Relaxed structures from a DFT study of the aqueous cleavage of the Si-C bond of Si(OH)3-CH(SiH3)2 (a cluster model of SiC or SiCO) by F⁻; 3 further explicit waters

They can include metastable forms and fragments. Learned potentials proposed many of the starting structures.

The reactants' complex (1 C, 1 F, 16 H, 6 O and 3 Si atoms, charge -1, singlet), relaxed in B3LYP-D4 in a continuum of water:
27
pbc="F F F"
O -1.621 -0.146 -0.24
Si -0.091 0.453 -0.277
O 0.703 0.106 1.121
O 0.728 -0.138 -1.574
C -0.175 2.303 -0.427
Si 1.485 3.143 -0.165
Si -1.502 3.08 0.653
F 0.135 -3.82 0.102
O 1.795 -2.33 1.384
O 0.387 -2.723 -2.211
O -2.008 -2.584 0.805
H -1.773 -1.046 0.162
H 1.125 -0.791 1.22
H 0.59 -1.092 -1.826
H -0.467 2.521 -1.472
H 2.595 2.393 -0.806
H 1.785 3.265 1.286
H 1.46 4.513 -0.74
H -1.32 4.556 0.719
H -2.861 2.811 0.12
H -1.426 2.558 2.042
H 1.186 -2.948 0.88
H 2.647 -2.381 0.926
H 0.266 -3.19 -1.332
H -0.442 -2.861 -2.692
H -2.021 -2.55 1.774
H -1.182 -3.101 0.569

The products' complex (1 C, 1 F, 16 H, 6 O and 3 Si atoms, charge -1, singlet), relaxed in B3LYP-D4 in a continuum of water:
27
pbc="F F F"
O -0.567 -2.27 0.439
Si 0.538 -2.081 -0.758
O 0.235 -0.93 -1.789
O 2.035 -2.05 -0.055
C -0.349 1.263 1.197
Si 0.066 0.369 2.787
Si 1.068 2.133 0.342
F 0.624 -3.535 -1.498
O 2.201 0.312 -3.049
O -2.026 0.334 -1.99
O -3.001 -1.117 0.083
H -1.462 -1.858 0.325
H -1.129 -0.132 -1.921
H 2.275 -1.243 0.423
H -1.142 2.002 1.407
H 0.441 1.346 3.845
H 1.217 -0.551 2.598
H -1.091 -0.42 3.283
H 1.597 3.235 1.191
H 0.636 2.717 -0.954
H 2.185 1.188 0.08
H 2.747 0.705 -2.353
H 1.467 -0.163 -2.555
H -1.852 1.256 -1.748
H -2.745 -0.504 -0.656
H -3.197 -0.539 0.835
H -0.771 0.531 0.49

An intermediate (1 C, 1 F, 16 H, 6 O and 3 Si atoms, charge -1, singlet), relaxed in B3LYP-D4 in a continuum of water:
27
pbc="F F F"
O 0.028 2.265 -0.412
Si 0.293 0.646 -0.836
O 1.205 0.307 -2.213
O -1.199 0.564 -1.742
C -0.23 -0.719 0.356
Si 0.311 -0.44 2.124
Si 0.281 -2.406 -0.262
F 1.887 0.78 0.078
O 4.132 -0.699 -0.027
O -3.599 0.6 -0.541
O -2.375 2.625 1.008
H -2.719 0.54 -1.006
H 2.16 0.313 -2.056
H -1.218 1.132 -2.526
H -1.334 -0.756 0.364
H -0.606 -1.174 3.043
H 0.265 0.989 2.527
H 1.677 -0.959 2.392
H 1.754 -2.51 -0.426
H -0.127 -3.47 0.698
H -0.35 -2.722 -1.57
H 3.832 -1.613 -0.141
H 3.299 -0.179 0.023
H -3.689 -0.242 -0.072
H -2.918 1.935 0.57
H 0.755 2.638 0.108
H -1.514 2.557 0.54

A reactant or product on its own (1 C, 10 H, 3 O and 3 Si atoms, singlet), relaxed in B3LYP-D4 in a continuum of water:
17
pbc="F F F"
O 0.636 2.36 -0.881
Si 0.464 0.722 -0.964
O -0.865 0.333 -1.856
O 1.863 0.175 -1.629
C 0.238 -0.099 0.674
Si 0.617 -1.944 0.668
Si -1.447 0.244 1.442
H -0.134 2.895 -0.636
H -0.978 0.715 -2.74
H 2.219 0.607 -2.421
H 0.982 0.362 1.352
H 0.137 -2.565 1.931
H -0.074 -2.614 -0.463
H 2.075 -2.188 0.551
H -1.876 1.645 1.194
H -1.386 0.02 2.908
H -2.472 -0.667 0.872

A reactant or product on its own (1 C, 8 H and 2 Si atoms, singlet), relaxed in B3LYP-D4 in a continuum of water:
11
pbc="F F F"
Si -1.54 -0.337 0.31
C 0.125 0.481 0.568
Si 1.462 0.036 -0.665
H -2.096 0.014 -1.024
H -1.415 -1.816 0.383
H -2.516 0.096 1.345
H 0.485 0.225 1.581
H -0.018 1.577 0.546
H 1.734 -1.426 -0.64
H 2.731 0.747 -0.359
H 1.049 0.404 -2.045
